Relaxed structures from a DFT study of these cases:
- dicarbonyl(methylcyclopentadienyl)(nitrosyl)molybdenum adsorbed on a full inhibitor layer of acetylacetone (enol) (bound by Hacac → C5H7O2* + ½ H2; 3.3 per nm²) on bare Mo(110)
- the reaction Mo(MeCp)(CO)2(NO) → O* + C8H7MoNO2* (Mo(MeCp)(CO)2(NO) = dicarbonyl(methylcyclopentadienyl)(nitrosyl)molybdenum) at a full inhibitor layer of acetylacetone (enol) (bound by Hacac → C5H7O2* + ½ H2; 3.3 per nm²) on bare Mo(110)
- the reaction [C5H7O2]* + Mo(MeCp)(CO)2(NO) → [C5H7O2]Mo(MeCp)(CO)(NO)* + CO (Mo(MeCp)(CO)2(NO) = dicarbonyl(methylcyclopentadienyl)(nitrosyl)molybdenum) at a full inhibitor layer of acetylacetone (enol) (bound by Hacac → C5H7O2* + ½ H2; 3.3 per nm²) on bare Mo(110)
- dicarbonyl(methylcyclopentadienyl)(nitrosyl)molybdenum adsorbed on a full inhibitor layer of acetylacetone (enol) (bound by Hacac → C5H7O2* + ½ H2; 3.3 per nm²), less one molecule per cell, on bare Mo(110)
- the reaction Mo(MeCp)(CO)2(NO) → O* + C8H7MoNO2* (Mo(MeCp)(CO)2(NO) = dicarbonyl(methylcyclopentadienyl)(nitrosyl)molybdenum) at a full inhibitor layer of acetylacetone (enol) (bound by Hacac → C5H7O2* + ½ H2; 3.3 per nm²), less one molecule per cell, on bare Mo(110)

They can include metastable forms and reference structures, such as a clean host or a free molecule. Learned potentials proposed many of the starting structures, and made any amorphous part.

A slab (C33H42Mo89NO13), relaxed in r2SCAN+rVV10 with the first 44 atoms held:
178
Lattice="12.9631 0 0 -6.1003 11.8623 0 0 0 32.5" pbc="T T F"
Mo 6.482 0 6
Mo 9.15 0.539 6
Mo 11.819 1.078 6
Mo 1.525 1.618 6
Mo 4.194 2.157 6
Mo 6.863 2.696 6
Mo 9.532 3.235 6
Mo -0.762 3.774 6
Mo 1.906 4.314 6
Mo 4.575 4.853 6
Mo 7.244 5.392 6
Mo -3.05 5.931 6
Mo -0.381 6.47 6
Mo 2.288 7.01 6
Mo 4.957 7.549 6
Mo 7.625 8.088 6
Mo -2.669 8.627 6
Mo 0 9.166 6
Mo 2.669 9.706 6
Mo 5.338 10.245 6
Mo -4.957 10.784 6
Mo -2.288 11.323 6
Mo 0 0 8.223
Mo 2.669 0.539 8.223
Mo 5.338 1.078 8.223
Mo 8.007 1.618 8.223
Mo 10.676 2.157 8.223
Mo 0.381 2.696 8.223
Mo 3.05 3.235 8.223
Mo 5.719 3.774 8.223
Mo 8.388 4.314 8.223
Mo -1.906 4.853 8.223
Mo 0.763 5.392 8.223
Mo 3.431 5.931 8.223
Mo 6.1 6.47 8.223
Mo 8.769 7.01 8.223
Mo -1.525 7.549 8.223
Mo 1.144 8.088 8.223
Mo 3.813 8.627 8.223
Mo 6.482 9.166 8.223
Mo -3.813 9.706 8.223
Mo -1.144 10.245 8.223
Mo 1.525 10.784 8.223
Mo 4.194 11.323 8.223
Mo 9.147 0.518 10.416
Mo 11.808 1.068 10.423
Mo 6.868 2.675 10.413
Mo 9.524 3.275 10.442
Mo -0.75 3.769 10.433
Mo 1.896 4.331 10.378
Mo 7.255 5.387 10.444
Mo 7.653 8.074 10.388
Mo -2.689 8.658 10.407
Mo 1.543 1.6 10.465
Mo 4.209 2.144 10.501
Mo 4.585 4.854 10.508
Mo -3.03 5.95 10.474
Mo -0.38 6.49 10.483
Mo 2.283 7.031 10.515
Mo 4.96 7.543 10.454
Mo -0.009 9.177 10.495
Mo 2.671 9.697 10.519
Mo 5.356 10.232 10.457
Mo -4.957 10.797 10.506
Mo -2.293 11.318 10.452
Mo 0.389 11.849 10.472
Mo 12.885 0.097 12.611
Mo 5.252 1.107 12.606
Mo 8.047 1.635 12.626
Mo 10.687 2.137 12.563
Mo 0.397 2.79 12.569
Mo 2.907 3.242 12.642
Mo 8.378 4.303 12.612
Mo 3.525 5.829 12.622
Mo 6.166 6.539 12.643
Mo 8.822 6.946 12.602
Mo -1.587 7.694 12.63
Mo 6.476 9.05 12.587
Mo 1.493 10.841 12.635
Mo 5.908 3.76 12.735
Mo 0.774 5.432 12.65
Mo 1.145 8.052 12.735
Mo 3.818 8.666 12.671
Mo -3.832 9.771 12.659
Mo -1.156 10.284 12.656
Mo 4.176 11.316 12.665
Mo 2.584 0.569 12.773
Mo -1.683 4.845 12.76
O 9.689 5.456 14.076
O 8.774 0.049 14.151
O 5.221 2.425 14.247
O -1.385 3.182 14.159
O 4.875 6.372 14.244
O 5.641 11.227 14.209
O 1.232 0.321 14.338
O 0.82 6.529 14.339
O 0.302 10.123 14.317
O 2.565 8.502 14.412
C 7.568 9.781 14.417
C 3.788 4.293 14.507
C 5.135 4.99 14.518
C 9.294 2.397 14.561
C 3.907 2.828 14.59
C -0.467 5.94 14.598
C -2.909 6.761 14.554
C 6.058 9.946 14.551
C 8.357 1.278 14.714
C 10.738 2.173 14.689
C -1.473 7.031 14.686
C -4.487 10.913 14.742
H 8.873 3.334 14.956
H 7.851 8.928 15.023
H 3.046 4.717 15.195
H 8.128 7.096 15.507
H -1.252 7.759 15.472
H 6.551 0.598 15.634
C 0.244 9.826 15.588
H -1.854 9.908 15.627
H 3.637 1.068 15.716
H -0.605 1.224 15.719
C 9.196 7.123 15.733
C 2.297 8.423 15.686
C 3.423 2.129 15.82
H 0.368 4.285 15.752
C 5.904 4.863 15.819
H 6.862 5.385 15.764
C 7.457 1.142 15.892
C 11.315 1.495 15.886
C -0.347 5.105 15.86
C 5.482 9.503 15.862
H 4.401 9.658 15.867
H 2.349 2.25 15.964
H 6.095 3.812 16.031
H 3.986 7.163 16.031
H 5.699 8.453 16.05
H 10.752 0.596 16.13
H -1.318 4.679 16.122
H -3.501 8.107 16.115
H 7.165 2.13 16.246
C -4.116 10.923 16.211
C 1.214 9.092 16.25
C -1.018 10.225 16.259
H -1.085 11.316 16.325
H 9.388 6.394 16.531
C 3.084 7.483 16.539
H -3.269 11.55 16.458
H 5.32 5.289 16.648
H -3.93 9.922 16.593
H 7.972 0.619 16.709
H 11.26 2.181 16.741
H 3.955 2.501 16.708
H -0.025 5.767 16.675
H 2.464 6.596 16.719
H 5.908 10.096 16.681
H -4.984 11.324 16.75
H 9.519 3.828 17.203
H 1.038 8.912 17.304
H -1.119 9.797 17.255
H 3.325 7.924 17.508
H 7.026 3.863 18.214
O 7.181 7.741 18.206
C 9.258 3.788 18.251
H -0.906 4.115 18.384
O -1.435 7.366 18.74
C 7.938 3.791 18.786
N 7.894 6.989 18.754
H -1.014 2.516 19.113
C -2.382 6.796 19.069
C -1.298 3.564 19.238
C 10.179 3.68 19.337
Mo 8.967 5.759 19.542
H -0.813 3.934 20.141
C 8.032 3.697 20.199
C 9.42 3.634 20.531
H 7.209 3.656 20.895
C 8.872 6.683 21.29
H 9.83 3.555 21.527
O 8.794 7.182 22.323

A slab (C33H42Mo89NO13), relaxed in r2SCAN+rVV10 with the first 44 atoms held:
178
Lattice="12.9631 0 0 -6.1003 11.8623 0 0 0 32.5" pbc="T T F"
Mo 6.482 0 6
Mo 9.15 0.539 6
Mo 11.819 1.078 6
Mo 1.525 1.618 6
Mo 4.194 2.157 6
Mo 6.863 2.696 6
Mo 9.532 3.235 6
Mo -0.762 3.774 6
Mo 1.906 4.314 6
Mo 4.575 4.853 6
Mo 7.244 5.392 6
Mo -3.05 5.931 6
Mo -0.381 6.47 6
Mo 2.288 7.01 6
Mo 4.957 7.549 6
Mo 7.625 8.088 6
Mo -2.669 8.627 6
Mo 0 9.166 6
Mo 2.669 9.706 6
Mo 5.338 10.245 6
Mo -4.957 10.784 6
Mo -2.288 11.323 6
Mo 0 0 8.223
Mo 2.669 0.539 8.223
Mo 5.338 1.078 8.223
Mo 8.007 1.618 8.223
Mo 10.676 2.157 8.223
Mo 0.381 2.696 8.223
Mo 3.05 3.235 8.223
Mo 5.719 3.774 8.223
Mo 8.388 4.314 8.223
Mo -1.906 4.853 8.223
Mo 0.763 5.392 8.223
Mo 3.431 5.931 8.223
Mo 6.1 6.47 8.223
Mo 8.769 7.01 8.223
Mo -1.525 7.549 8.223
Mo 1.144 8.088 8.223
Mo 3.813 8.627 8.223
Mo 6.482 9.166 8.223
Mo -3.813 9.706 8.223
Mo -1.144 10.245 8.223
Mo 1.525 10.784 8.223
Mo 4.194 11.323 8.223
Mo 9.146 0.518 10.416
Mo 11.807 1.068 10.423
Mo 6.868 2.675 10.412
Mo 9.523 3.274 10.442
Mo -0.751 3.769 10.433
Mo 1.895 4.33 10.377
Mo 7.254 5.387 10.446
Mo 7.654 8.075 10.385
Mo -2.689 8.658 10.407
Mo 1.543 1.6 10.465
Mo 4.209 2.144 10.5
Mo 4.584 4.853 10.51
Mo -3.03 5.949 10.473
Mo -0.381 6.49 10.483
Mo 2.282 7.03 10.515
Mo 4.96 7.542 10.455
Mo -0.008 9.178 10.494
Mo 2.671 9.697 10.519
Mo 5.356 10.232 10.458
Mo -4.958 10.796 10.507
Mo -2.293 11.318 10.453
Mo 0.39 11.849 10.471
Mo 12.885 0.096 12.611
Mo 5.252 1.107 12.604
Mo 8.046 1.633 12.627
Mo 10.686 2.136 12.563
Mo 0.396 2.788 12.569
Mo 2.905 3.241 12.641
Mo 8.376 4.3 12.613
Mo 3.524 5.825 12.624
Mo 6.168 6.548 12.643
Mo 8.824 6.943 12.605
Mo -1.584 7.695 12.629
Mo 6.479 9.044 12.59
Mo 1.493 10.841 12.635
Mo 5.908 3.757 12.74
Mo 0.774 5.431 12.651
Mo 1.144 8.051 12.735
Mo 3.816 8.664 12.67
Mo -3.831 9.77 12.659
Mo -1.155 10.284 12.657
Mo 4.177 11.317 12.665
Mo 2.584 0.57 12.772
Mo -1.683 4.845 12.76
O 9.686 5.459 14.074
O 8.775 0.048 14.152
O 5.217 2.419 14.248
O -1.385 3.181 14.159
O 4.875 6.361 14.241
O 5.643 11.222 14.208
O 1.233 0.318 14.338
O 0.818 6.528 14.34
O 0.302 10.122 14.319
O 2.565 8.498 14.411
C 7.571 9.778 14.418
C 3.783 4.284 14.51
C 5.13 4.978 14.519
C 9.294 2.397 14.562
C 3.902 2.819 14.59
C -0.47 5.939 14.598
C -2.912 6.763 14.556
C 6.06 9.941 14.551
C 8.357 1.277 14.715
C 10.738 2.173 14.689
C -1.475 7.032 14.685
C -4.487 10.911 14.744
H 8.874 3.334 14.958
H 7.855 8.925 15.024
H 3.041 4.707 15.2
H 8.126 7.089 15.515
H -1.253 7.758 15.472
H 6.552 0.598 15.637
C 0.245 9.823 15.59
H -1.853 9.91 15.63
H 3.639 1.058 15.715
H -0.605 1.223 15.718
C 9.196 7.119 15.739
C 2.298 8.419 15.685
C 3.419 2.118 15.819
H 0.362 4.284 15.754
C 5.899 4.854 15.821
H 6.864 5.362 15.761
C 7.458 1.142 15.894
C 11.315 1.494 15.885
C -0.352 5.105 15.86
C 5.485 9.499 15.863
H 4.404 9.649 15.867
H 2.344 2.233 15.961
H 6.075 3.803 16.044
H 3.99 7.163 16.029
H 10.752 0.594 16.129
H -1.323 4.681 16.122
H -3.504 8.103 16.122
H 5.707 8.451 16.053
H 7.169 2.13 16.249
C -4.117 10.92 16.214
C 1.216 9.089 16.251
C -1.015 10.222 16.263
H -1.08 11.312 16.336
H 9.393 6.39 16.535
C 3.085 7.476 16.536
H -3.271 11.547 16.462
H 5.322 5.298 16.646
H -3.932 9.919 16.595
H 7.975 0.618 16.709
H 11.26 2.179 16.741
H 3.946 2.493 16.708
H -0.029 5.767 16.675
H 2.468 6.586 16.707
H 5.909 10.096 16.681
H -4.986 11.32 16.752
H 9.517 3.84 17.207
H 1.041 8.908 17.304
H -1.117 9.788 17.257
H 3.32 7.913 17.508
H 7.027 3.888 18.223
O 7.197 7.767 18.214
C 9.258 3.803 18.256
H -0.904 4.118 18.381
O -1.419 7.374 18.74
C 7.94 3.812 18.794
N 7.909 7.013 18.761
H -1.017 2.52 19.114
C -2.368 6.808 19.069
C -1.296 3.57 19.238
C 10.182 3.692 19.34
Mo 8.978 5.777 19.546
H -0.807 3.941 20.139
C 8.037 3.719 20.207
C 9.425 3.651 20.535
H 7.215 3.683 20.904
C 8.892 6.702 21.293
H 9.837 3.572 21.531
O 8.822 7.202 22.327

A slab (C33H42Mo89NO13), relaxed in r2SCAN+rVV10 with the first 44 atoms held:
178
Lattice="12.9631 0 0 -6.1003 11.8623 0 0 0 32.5" pbc="T T F"
Mo 6.482 0 6
Mo 9.15 0.539 6
Mo 11.819 1.078 6
Mo 1.525 1.618 6
Mo 4.194 2.157 6
Mo 6.863 2.696 6
Mo 9.532 3.235 6
Mo -0.762 3.774 6
Mo 1.906 4.314 6
Mo 4.575 4.853 6
Mo 7.244 5.392 6
Mo -3.05 5.931 6
Mo -0.381 6.47 6
Mo 2.288 7.01 6
Mo 4.957 7.549 6
Mo 7.625 8.088 6
Mo -2.669 8.627 6
Mo 0 9.166 6
Mo 2.669 9.706 6
Mo 5.338 10.245 6
Mo -4.957 10.784 6
Mo -2.288 11.323 6
Mo 0 0 8.223
Mo 2.669 0.539 8.223
Mo 5.338 1.078 8.223
Mo 8.007 1.618 8.223
Mo 10.676 2.157 8.223
Mo 0.381 2.696 8.223
Mo 3.05 3.235 8.223
Mo 5.719 3.774 8.223
Mo 8.388 4.314 8.223
Mo -1.906 4.853 8.223
Mo 0.763 5.392 8.223
Mo 3.431 5.931 8.223
Mo 6.1 6.47 8.223
Mo 8.769 7.01 8.223
Mo -1.525 7.549 8.223
Mo 1.144 8.088 8.223
Mo 3.813 8.627 8.223
Mo 6.482 9.166 8.223
Mo -3.813 9.706 8.223
Mo -1.144 10.245 8.223
Mo 1.525 10.784 8.223
Mo 4.194 11.323 8.223
Mo 9.15 0.51 10.445
Mo 11.81 1.068 10.437
Mo 1.527 1.612 10.446
Mo 6.847 2.651 10.383
Mo 9.517 3.266 10.425
Mo -0.749 3.774 10.446
Mo 1.908 4.34 10.354
Mo -3.006 5.944 10.445
Mo 7.643 8.059 10.449
Mo 4.201 2.138 10.46
Mo 4.591 4.853 10.475
Mo 7.263 5.404 10.45
Mo -0.383 6.494 10.467
Mo 2.313 7.039 10.5
Mo 4.965 7.556 10.525
Mo -2.678 8.625 10.463
Mo 0.017 9.191 10.464
Mo 2.693 9.724 10.492
Mo 5.346 10.217 10.466
Mo -4.952 10.781 10.519
Mo -2.274 11.316 10.45
Mo 0.411 11.857 10.458
Mo 10.723 2.217 12.541
Mo 2.918 3.245 12.544
Mo 8.292 4.252 12.53
Mo 12.851 0.103 12.563
Mo 5.273 1.077 12.572
Mo 8.059 1.622 12.619
Mo 0.4 2.865 12.615
Mo 0.689 5.381 12.576
Mo 1.182 8.193 12.597
Mo -1.147 10.319 12.556
Mo 5.849 3.726 12.666
Mo -1.95 4.958 12.717
Mo 3.452 5.866 12.703
Mo 8.799 7.061 12.683
Mo -1.486 7.679 12.722
Mo -3.85 9.849 12.652
Mo 4.196 11.27 12.698
Mo 2.616 0.602 12.794
Mo 6.085 6.402 12.765
Mo 3.849 8.716 12.767
Mo 6.559 9.021 12.832
Mo 1.486 10.814 12.783
O 9.26 5.39 13.857
O 1.72 6.426 14.023
N 7.335 7.395 14.029
O 8.858 0.153 14.135
O -1.391 3.354 14.144
O 1.103 0.675 14.223
O 5.258 2.362 14.195
O 5.65 11.353 14.242
O 4.775 6.274 14.338
C 3.759 4.18 14.389
C 9.352 2.483 14.508
C 3.924 2.713 14.493
C 5.081 4.905 14.525
C 7.709 10.109 14.463
C 0.432 6.269 14.604
C -0.096 7.656 14.614
C 8.434 1.376 14.697
C 10.788 2.304 14.674
O -2.335 7.132 14.709
O 3.214 8.58 14.713
C 6.196 10.151 14.678
C -4.495 11.361 14.746
H 8.914 3.422 14.856
C -1.42 8.088 14.897
H 0.655 8.397 14.879
O 0.914 10.476 14.996
H 3.007 4.565 15.085
H 8.092 9.328 15.132
H -1.215 10.178 15.332
H -2.856 9.53 15.368
H 0.921 4.459 15.638
C -1.822 9.32 15.613
H 6.614 0.846 15.698
Mo 8.688 6.883 15.7
H 3.724 1.055 15.799
H -0.555 1.429 15.77
C 3.482 2.112 15.785
C 5.771 4.582 15.821
H 6.802 4.924 15.833
C 0.387 5.395 15.82
C 7.549 1.358 15.883
C 11.357 1.683 15.903
H 2.411 2.243 15.924
H 10.193 4.687 15.946
C 2.937 8.397 15.95
H 5.773 3.51 15.962
H -0.642 5.139 16.064
C 5.727 9.814 16.06
H 4.65 9.951 16.128
H 10.812 0.777 16.165
H 7.334 2.389 16.151
C 1.137 10.162 16.203
C -4.163 11.476 16.231
H 5.993 8.798 16.333
H 3.112 6.337 16.381
H 4.63 7.193 16.42
H -3.117 11.339 16.494
H 1.618 0.585 16.595
H 4.003 2.593 16.621
H 8.074 0.899 16.729
H 11.261 2.4 16.729
H 5.245 5.042 16.661
H 0.826 5.902 16.69
C 3.586 7.274 16.687
H -1.764 9.183 16.698
C 2.042 9.191 16.663
C 9.758 5.211 16.788
H 6.185 10.496 16.785
H -4.713 10.723 16.782
H -0.471 11.442 16.942
C 7.218 6.735 16.953
C -4.199 8.229 17.047
H -1.646 6.79 17.168
C 0.306 10.782 17.316
H 8.189 3.784 17.535
C -2.505 6.234 17.513
H 1.991 8.984 17.725
C 8.89 4.576 17.758
O 6.46 6.8 17.836
H 3.48 7.388 17.764
H -0.154 9.994 17.913
O -4.212 8.969 17.956
H 0.954 11.345 17.99
C -2.92 6.192 18.863
C 9.074 5.174 18.991
H -1.428 7.417 19.792
H 8.512 4.963 19.891
C -2.47 7.117 19.933
H -3.07 8.035 19.917
H -2.574 6.669 20.921

A slab (C33H42Mo89NO13), relaxed in r2SCAN+rVV10 with the first 44 atoms held:
178
Lattice="12.9631 0 0 -6.1003 11.8623 0 0 0 32.5" pbc="T T F"
Mo 6.482 0 6
Mo 9.15 0.539 6
Mo 11.819 1.078 6
Mo 1.525 1.618 6
Mo 4.194 2.157 6
Mo 6.863 2.696 6
Mo 9.532 3.235 6
Mo -0.762 3.774 6
Mo 1.906 4.314 6
Mo 4.575 4.853 6
Mo 7.244 5.392 6
Mo -3.05 5.931 6
Mo -0.381 6.47 6
Mo 2.288 7.01 6
Mo 4.957 7.549 6
Mo 7.625 8.088 6
Mo -2.669 8.627 6
Mo 0 9.166 6
Mo 2.669 9.706 6
Mo 5.338 10.245 6
Mo -4.957 10.784 6
Mo -2.288 11.323 6
Mo 0 0 8.223
Mo 2.669 0.539 8.223
Mo 5.338 1.078 8.223
Mo 8.007 1.618 8.223
Mo 10.676 2.157 8.223
Mo 0.381 2.696 8.223
Mo 3.05 3.235 8.223
Mo 5.719 3.774 8.223
Mo 8.388 4.314 8.223
Mo -1.906 4.853 8.223
Mo 0.763 5.392 8.223
Mo 3.431 5.931 8.223
Mo 6.1 6.47 8.223
Mo 8.769 7.01 8.223
Mo -1.525 7.549 8.223
Mo 1.144 8.088 8.223
Mo 3.813 8.627 8.223
Mo 6.482 9.166 8.223
Mo -3.813 9.706 8.223
Mo -1.144 10.245 8.223
Mo 1.525 10.784 8.223
Mo 4.194 11.323 8.223
Mo 9.135 0.522 10.439
Mo 11.817 1.08 10.42
Mo 6.842 2.649 10.407
Mo 9.511 3.264 10.448
Mo 1.894 4.354 10.41
Mo 4.974 7.546 10.438
Mo 7.648 8.075 10.371
Mo -2.668 8.618 10.427
Mo 1.547 1.61 10.46
Mo 4.204 2.151 10.502
Mo -0.76 3.773 10.455
Mo 4.568 4.851 10.508
Mo 7.243 5.381 10.452
Mo -3.034 5.933 10.478
Mo -0.391 6.484 10.476
Mo 2.304 7.036 10.451
Mo 0.009 9.193 10.474
Mo 2.689 9.711 10.506
Mo 5.355 10.261 10.463
Mo -4.952 10.796 10.496
Mo -2.279 11.307 10.46
Mo 0.39 11.855 10.472
Mo 0.812 5.449 12.537
Mo -0.035 0.111 12.616
Mo 5.267 1.072 12.628
Mo 10.701 2.154 12.567
Mo 0.375 2.811 12.6
Mo 8.273 4.263 12.562
Mo 6.14 6.57 12.61
Mo 8.814 6.987 12.633
Mo -1.44 7.591 12.632
Mo 3.824 8.66 12.582
Mo 6.485 9.063 12.598
Mo -3.837 9.715 12.601
Mo -1.141 10.212 12.649
Mo 2.584 0.58 12.714
Mo 8.073 1.62 12.679
Mo 2.89 3.231 12.656
Mo 3.482 5.892 12.664
Mo 1.165 8.033 12.678
Mo 4.217 11.394 12.673
Mo 5.855 3.701 12.75
Mo -1.862 4.936 12.813
Mo 1.403 10.853 12.823
O 9.298 5.374 14.025
O 2.293 9.22 14.002
O -1.311 3.209 14.14
O 8.82 0.084 14.208
O 4.968 6.3 14.247
O 5.728 11.136 14.168
O 1.366 0.228 14.341
O 5.114 2.365 14.272
C 3.788 4.296 14.501
C 5.169 4.914 14.528
C 7.642 9.722 14.52
O -0.069 10.844 14.458
C 9.427 2.389 14.632
C 3.816 2.827 14.629
C -3.253 6.631 14.639
C 6.186 9.897 14.608
C -4.297 10.782 14.552
C 10.863 2.159 14.691
C -1.772 6.469 14.683
H -1.151 7.409 14.713
C 8.462 1.317 14.789
C 1.619 8.341 14.93
H 9.059 3.344 15.012
H 0.797 5.846 15.013
H 7.945 8.864 15.101
H 3.072 4.768 15.184
H 3.495 7.284 15.178
H -2.456 11.293 15.46
H -0.419 1.176 15.6
C 0.01 10.174 15.638
H 6.561 0.923 15.703
H 0.422 4.243 15.748
H 6.937 5.134 15.749
C -1.23 5.553 15.667
H 7.868 7.069 15.687
H -2.928 9.633 15.713
H 4.398 9.596 15.716
C -3.306 10.654 15.664
C 11.511 1.448 15.822
C 5.919 4.754 15.833
C 0.23 5.318 15.789
C 2.633 7.592 15.759
C 0.666 9.005 15.793
C 5.467 9.413 15.83
H 3.211 1.174 15.883
C 3.272 2.255 15.903
C 8.929 6.92 15.894
C 7.556 1.258 15.967
H 5.62 8.344 15.983
H 10.956 0.546 16.078
H 2.265 2.63 16.09
H 5.963 3.704 16.115
H 2.204 6.708 16.22
H 7.481 2.248 16.413
H -3.641 7.817 16.376
O -1.995 4.971 16.48
H 5.4 5.308 16.627
H 9.035 6.099 16.606
H 2.982 8.232 16.577
H -3.743 10.927 16.635
H 7.977 0.579 16.718
H 11.503 2.12 16.691
H 3.904 2.557 16.748
H 5.815 9.954 16.719
H -1.035 11.784 16.662
H 0.554 5.66 16.778
H 0.596 8.571 16.788
C -0.564 10.83 16.874
H -1.299 10.181 17.353
H 8.258 4.03 17.613
H 0.228 11.007 17.602
H 9.47 1.734 18.304
O 0.859 2.785 18.435
N -0.15 3.416 18.407
C 8.854 3.869 18.5
Mo -1.719 4.279 18.476
C 9.511 2.666 18.847
C -0.834 5.907 19.056
C 9.152 4.85 19.473
H 8.784 5.865 19.489
O -0.351 6.856 19.528
C 10.245 2.917 20.047
C 10.028 4.265 20.453
H 10.85 2.198 20.579
H -2.333 5.963 21.617
C -2.504 4.893 21.737
H -1.581 4.444 22.102
H 9.691 4.76 22.504
O -0.016 1.687 25.723
C 0.328 0.672 26.07

A slab (C32H42Mo89NO12), relaxed in r2SCAN+rVV10 with the first 44 atoms held:
176
Lattice="12.9631 0 0 -6.1003 11.8623 0 0 0 32.5" pbc="T T F"
Mo 6.482 0 6
Mo 9.15 0.539 6
Mo 11.819 1.078 6
Mo 1.525 1.618 6
Mo 4.194 2.157 6
Mo 6.863 2.696 6
Mo 9.532 3.235 6
Mo -0.762 3.774 6
Mo 1.906 4.314 6
Mo 4.575 4.853 6
Mo 7.244 5.392 6
Mo -3.05 5.931 6
Mo -0.381 6.47 6
Mo 2.288 7.01 6
Mo 4.957 7.549 6
Mo 7.625 8.088 6
Mo -2.669 8.627 6
Mo 0 9.166 6
Mo 2.669 9.706 6
Mo 5.338 10.245 6
Mo -4.957 10.784 6
Mo -2.288 11.323 6
Mo 0 0 8.223
Mo 2.669 0.539 8.223
Mo 5.338 1.078 8.223
Mo 8.007 1.618 8.223
Mo 10.676 2.157 8.223
Mo 0.381 2.696 8.223
Mo 3.05 3.235 8.223
Mo 5.719 3.774 8.223
Mo 8.388 4.314 8.223
Mo -1.906 4.853 8.223
Mo 0.763 5.392 8.223
Mo 3.431 5.931 8.223
Mo 6.1 6.47 8.223
Mo 8.769 7.01 8.223
Mo -1.525 7.549 8.223
Mo 1.144 8.088 8.223
Mo 3.813 8.627 8.223
Mo 6.482 9.166 8.223
Mo -3.813 9.706 8.223
Mo -1.144 10.245 8.223
Mo 1.525 10.784 8.223
Mo 4.194 11.323 8.223
Mo 9.135 0.523 10.438
Mo 11.817 1.081 10.42
Mo 6.842 2.649 10.408
Mo 9.51 3.264 10.447
Mo 1.894 4.354 10.41
Mo 4.974 7.545 10.439
Mo 7.647 8.075 10.373
Mo -2.667 8.618 10.426
Mo 1.548 1.611 10.459
Mo 4.204 2.151 10.503
Mo -0.76 3.774 10.455
Mo 4.569 4.851 10.509
Mo 7.243 5.382 10.452
Mo -3.034 5.934 10.48
Mo -0.39 6.484 10.478
Mo 2.305 7.036 10.451
Mo 0.01 9.193 10.474
Mo 2.69 9.711 10.507
Mo 5.354 10.261 10.463
Mo -4.953 10.797 10.496
Mo -2.277 11.308 10.46
Mo 0.391 11.855 10.472
Mo 0.815 5.448 12.538
Mo -0.033 0.11 12.613
Mo 5.268 1.072 12.63
Mo 10.701 2.155 12.567
Mo 0.377 2.81 12.598
Mo 8.276 4.265 12.56
Mo 6.138 6.568 12.614
Mo 8.813 6.985 12.633
Mo -1.441 7.591 12.637
Mo 3.82 8.659 12.582
Mo 6.485 9.062 12.599
Mo -3.833 9.717 12.597
Mo -1.141 10.213 12.648
Mo 2.584 0.578 12.715
Mo 8.074 1.62 12.679
Mo 2.891 3.231 12.658
Mo 5.857 3.704 12.748
Mo 3.482 5.892 12.664
Mo 1.16 8.034 12.681
Mo 4.216 11.399 12.672
Mo -1.855 4.934 12.814
Mo 1.406 10.855 12.821
O 9.302 5.377 14.027
O 2.29 9.222 14.004
O -1.306 3.203 14.143
O 8.82 0.087 14.209
O 5.731 11.118 14.157
O 1.366 0.227 14.342
O 5.112 2.372 14.27
O 4.964 6.309 14.25
C 3.787 4.303 14.503
C 5.167 4.922 14.526
C 7.651 9.719 14.52
O -0.069 10.86 14.451
C 9.431 2.391 14.631
C 3.816 2.834 14.632
C -3.241 6.631 14.639
C 6.195 9.886 14.609
C -4.293 10.782 14.551
C 10.866 2.154 14.69
C -1.76 6.464 14.684
H -1.138 7.404 14.715
C 8.463 1.321 14.787
C 1.61 8.352 14.935
H 9.067 3.347 15.009
H 0.81 5.842 15.019
H 7.959 8.862 15.1
H 3.073 4.775 15.188
H 3.466 7.256 15.191
H -2.453 11.304 15.452
H -0.42 1.161 15.595
C 0.008 10.196 15.636
H 6.559 0.945 15.704
H 0.428 4.233 15.735
H 6.939 5.145 15.742
C -1.219 5.549 15.671
H 7.881 7.066 15.69
H -2.911 9.64 15.706
H 4.406 9.585 15.711
C -3.298 10.659 15.66
C 11.509 1.431 15.816
C 5.923 4.76 15.828
C 0.241 5.308 15.789
C 2.618 7.603 15.771
C 0.66 9.026 15.795
C 5.475 9.403 15.83
H 3.193 1.182 15.88
C 3.272 2.262 15.905
C 8.945 6.928 15.895
C 7.559 1.266 15.966
H 5.628 8.334 15.983
H 10.952 0.527 16.06
H 2.272 2.65 16.099
H 5.974 3.71 16.106
H 2.171 6.747 16.266
H 7.497 2.255 16.419
H -3.631 7.833 16.365
O -1.983 4.969 16.486
H 5.405 5.309 16.627
H 9.062 6.115 16.613
H 2.992 8.259 16.566
H -3.732 10.928 16.633
H -1.049 11.806 16.648
H 7.974 0.579 16.712
H 11.498 2.093 16.692
H 3.912 2.551 16.749
H 5.819 9.945 16.719
H 0.566 5.635 16.783
H 0.588 8.595 16.791
C -0.562 10.861 16.868
H -1.282 10.207 17.362
H 8.269 4.04 17.612
H 0.235 11.063 17.585
H 9.454 1.728 18.301
O 0.867 2.749 18.398
N -0.142 3.379 18.386
C 8.863 3.87 18.499
Mo -1.705 4.253 18.474
C 9.506 2.659 18.844
C -0.793 5.856 19.078
C 9.174 4.846 19.473
H 8.819 5.866 19.49
O -0.291 6.784 19.572
C 10.244 2.9 20.043
C 10.044 4.25 20.451
H 10.841 2.173 20.575
H -2.29 5.938 21.617
C -2.48 4.871 21.735
H -1.565 4.406 22.102
H 9.711 4.751 22.501
